Relaxed structures: P63/mmc Ti2AlN(0001) on F-43m AlP(110)

11 cells of Ti2AlN(0001) on 4 of AlP(110), with [5-4-10] along [1-10]; the film is strained by +3.3% and −3.1% in the plane and +0.0% along its normal. The learned potential PET-MAD placed the film on the substrate, for up to three pairs of terminations. DFT then relaxed up to 6 Å on each side of the interface, with the rest of the substrate held and the rest of the film rigid, and the same atoms of each slab alone.

The interface (62 Al, 22 N, 40 P and 44 Ti atoms), relaxed in r2SCAN+rVV10:
168
Lattice="7.7267 0 0 0 10.9272 0 0 0 44.8" pbc="T T F"
P 3.858 1.223 6.906
P 7.722 1.223 6.906
P 3.858 6.686 6.906
P 7.722 6.686 6.906
Al 1.927 2.326 7.513
Al 5.791 2.326 7.513
Al 1.927 7.79 7.513
Al 5.791 7.79 7.513
Al 3.863 0.003 8.928
Al 7.726 0.003 8.928
Al 3.863 5.467 8.928
Al 7.726 5.467 8.928
P 1.93 4.099 9.023
P 5.793 4.099 9.023
P 1.93 9.562 9.023
P 5.793 9.562 9.023
P 0 1.342 10.921
P 3.863 1.342 10.921
P 0 6.806 10.921
P 3.863 6.806 10.921
Al 1.933 2.717 10.96
Al 5.796 2.717 10.96
Al 1.933 8.181 10.96
Al 5.796 8.181 10.96
Al 0 0 12.868
Al 3.863 0 12.868
P 1.932 4.098 12.868
P 5.795 4.098 12.868
Al 0 5.464 12.868
Al 3.863 5.464 12.868
P 1.932 9.561 12.868
P 5.795 9.561 12.868
P 0 1.366 14.8
P 3.863 1.366 14.8
Al 1.932 2.732 14.8
Al 5.795 2.732 14.8
P 0 6.83 14.8
P 3.863 6.83 14.8
Al 1.932 8.195 14.8
Al 5.795 8.195 14.8
Al 0 0 16.731
Al 3.863 0 16.731
P 1.932 4.098 16.731
P 5.795 4.098 16.731
Al 0 5.464 16.731
Al 3.863 5.464 16.731
P 1.932 9.561 16.731
P 5.795 9.561 16.731
P 0 1.366 18.663
P 3.863 1.366 18.663
Al 1.932 2.732 18.663
Al 5.795 2.732 18.663
P 0 6.83 18.663
P 3.863 6.83 18.663
Al 1.932 8.195 18.663
Al 5.795 8.195 18.663
Al 0.021 10.872 20.535
Al 3.802 0 20.558
P 1.935 4.103 20.638
Al 0.016 5.44 20.564
Al 3.89 5.454 20.609
P 1.946 9.517 20.608
P 5.762 9.608 20.581
P 5.811 4.064 20.677
P 7.686 1.263 22.447
P 3.653 1.429 22.406
P 0.098 6.948 22.357
Al 5.711 2.553 22.544
P 3.977 6.825 22.538
Al 5.876 8.259 22.505
Al 2.064 8.237 22.614
Al 1.714 2.842 22.658
Al 0.218 0.164 24.492
Al 3.681 0.569 24.549
Al 7.531 6.225 24.517
Al 4.657 5.872 24.579
P 6.142 9.063 24.738
P 2.235 9.486 24.665
P 1.064 3.912 24.753
P 5.547 2.873 24.875
Ti 1.906 0.364 26.637
Ti 7.514 2.408 26.561
Ti 2.634 3.371 26.582
Ti 6.106 7.339 26.607
Ti 1.162 8.306 26.618
Ti 4.029 9.378 26.557
Ti 4.726 1.438 26.733
Ti 5.395 4.421 26.7
Ti 6.758 10.333 26.716
Ti 0.546 5.362 26.756
Ti 3.273 6.365 26.775
N 1.461 2.06 27.749
N 3.542 0.058 27.84
N 6.373 1.08 27.826
N 7.077 4.041 27.801
N 2.164 4.996 27.848
N 2.838 8.054 27.791
N 0.725 9.984 27.804
N 4.271 3.069 27.855
N 4.936 6.052 27.871
N 0.014 7.016 27.863
N 5.641 8.997 27.85
Ti 0.295 0.747 28.96
Ti 3.082 1.728 28.977
Ti 5.926 2.72 28.99
Ti 0.996 3.684 28.983
Ti 3.794 4.697 29.014
Ti 6.602 5.702 29.007
Ti 1.685 6.701 29.008
Ti 4.491 7.709 28.986
Ti 7.308 8.674 28.991
Ti 2.381 9.67 28.966
Ti 5.185 10.657 28.995
Al 1.968 0.415 31.223
Al 4.777 1.408 31.223
Al 7.587 2.402 31.223
Al 2.67 3.395 31.223
Al 5.48 4.388 31.223
Al 0.563 5.382 31.223
Al 3.372 6.375 31.223
Al 6.182 7.369 31.223
Al 1.265 8.362 31.223
Al 4.075 9.355 31.223
Al 6.885 10.349 31.223
Ti 0.308 0.741 33.429
Ti 3.118 1.734 33.429
Ti 5.927 2.727 33.429
Ti 1.01 3.721 33.429
Ti 3.82 4.714 33.429
Ti 6.63 5.708 33.429
Ti 1.713 6.701 33.429
Ti 4.522 7.694 33.429
Ti 7.332 8.688 33.429
Ti 2.415 9.681 33.429
Ti 5.225 10.674 33.429
N 3.579 0.076 34.592
N 6.388 1.07 34.592
N 1.471 2.063 34.592
N 4.281 3.057 34.592
N 7.091 4.05 34.592
N 2.174 5.043 34.592
N 4.983 6.037 34.592
N 0.066 7.03 34.592
N 2.876 8.024 34.592
N 5.686 9.017 34.592
N 0.769 10.01 34.592
Ti 1.934 0.407 35.758
Ti 4.744 1.401 35.758
Ti 7.553 2.394 35.758
Ti 2.637 3.387 35.758
Ti 5.446 4.381 35.758
Ti 0.529 5.374 35.758
Ti 3.339 6.367 35.758
Ti 6.149 7.361 35.758
Ti 1.232 8.354 35.758
Ti 4.041 9.348 35.758
Ti 6.851 10.341 35.758
Al 0.268 0.719 37.988
Al 3.078 1.712 37.988
Al 5.888 2.706 37.988
Al 0.971 3.699 37.988
Al 3.78 4.692 37.988
Al 6.59 5.686 37.988
Al 1.673 6.679 37.988
Al 4.483 7.673 37.988
Al 7.292 8.666 37.988
Al 2.375 9.659 37.988
Al 5.185 10.653 37.988

The strained slab of P63/mmc Ti2AlN(0001) alone (22 Al, 22 N and 44 Ti atoms), relaxed in r2SCAN+rVV10:
88
Lattice="7.7267 0 0 0 10.9272 0 0 0 25.6" pbc="T T F"
Ti 2.036 0.554 7.153
Ti 4.846 1.547 7.153
Ti 7.656 2.541 7.153
Ti 2.739 3.534 7.153
Ti 5.549 4.527 7.153
Ti 0.631 5.521 7.153
Ti 3.441 6.514 7.153
Ti 6.251 7.507 7.153
Ti 1.334 8.501 7.153
Ti 4.144 9.494 7.153
Ti 6.953 10.488 7.153
N 3.685 0.219 8.278
N 6.495 1.213 8.278
N 1.578 2.206 8.278
N 4.387 3.199 8.278
N 7.197 4.193 8.278
N 2.28 5.186 8.278
N 5.09 6.179 8.278
N 0.173 7.173 8.278
N 2.982 8.166 8.278
N 5.792 9.16 8.278
N 0.875 10.153 8.278
Ti 0.411 0.879 9.439
Ti 3.221 1.872 9.439
Ti 6.031 2.865 9.439
Ti 1.113 3.859 9.439
Ti 3.923 4.852 9.439
Ti 6.733 5.846 9.439
Ti 1.816 6.839 9.439
Ti 4.626 7.832 9.439
Ti 7.435 8.826 9.439
Ti 2.518 9.819 9.439
Ti 5.328 10.812 9.439
Al 2.087 0.563 11.681
Al 4.896 1.556 11.681
Al 7.706 2.55 11.681
Al 2.789 3.543 11.681
Al 5.599 4.536 11.681
Al 0.682 5.53 11.681
Al 3.492 6.523 11.681
Al 6.301 7.517 11.681
Al 1.384 8.51 11.681
Al 4.194 9.503 11.681
Al 7.004 10.497 11.681
Ti 0.427 0.889 13.887
Ti 3.237 1.882 13.887
Ti 6.046 2.875 13.887
Ti 1.129 3.869 13.887
Ti 3.939 4.862 13.887
Ti 6.749 5.856 13.887
Ti 1.832 6.849 13.887
Ti 4.642 7.842 13.887
Ti 7.451 8.836 13.887
Ti 2.534 9.829 13.887
Ti 5.344 10.822 13.887
N 3.698 0.225 15.049
N 6.507 1.218 15.049
N 1.59 2.211 15.049
N 4.4 3.205 15.049
N 7.21 4.198 15.049
N 2.293 5.191 15.049
N 5.103 6.185 15.049
N 0.186 7.178 15.049
N 2.995 8.171 15.049
N 5.805 9.165 15.049
N 0.888 10.158 15.049
Ti 2.053 0.555 16.215
Ti 4.863 1.549 16.215
Ti 7.673 2.542 16.215
Ti 2.756 3.535 16.215
Ti 5.565 4.529 16.215
Ti 0.648 5.522 16.215
Ti 3.458 6.516 16.215
Ti 6.268 7.509 16.215
Ti 1.351 8.502 16.215
Ti 4.16 9.496 16.215
Ti 6.97 10.489 16.215
Al 0.387 0.867 18.446
Al 3.197 1.86 18.446
Al 6.007 2.854 18.446
Al 1.09 3.847 18.446
Al 3.899 4.84 18.446
Al 6.709 5.834 18.446
Al 1.792 6.827 18.446
Al 4.602 7.821 18.446
Al 7.412 8.814 18.446
Al 2.495 9.807 18.446
Al 5.304 10.801 18.446
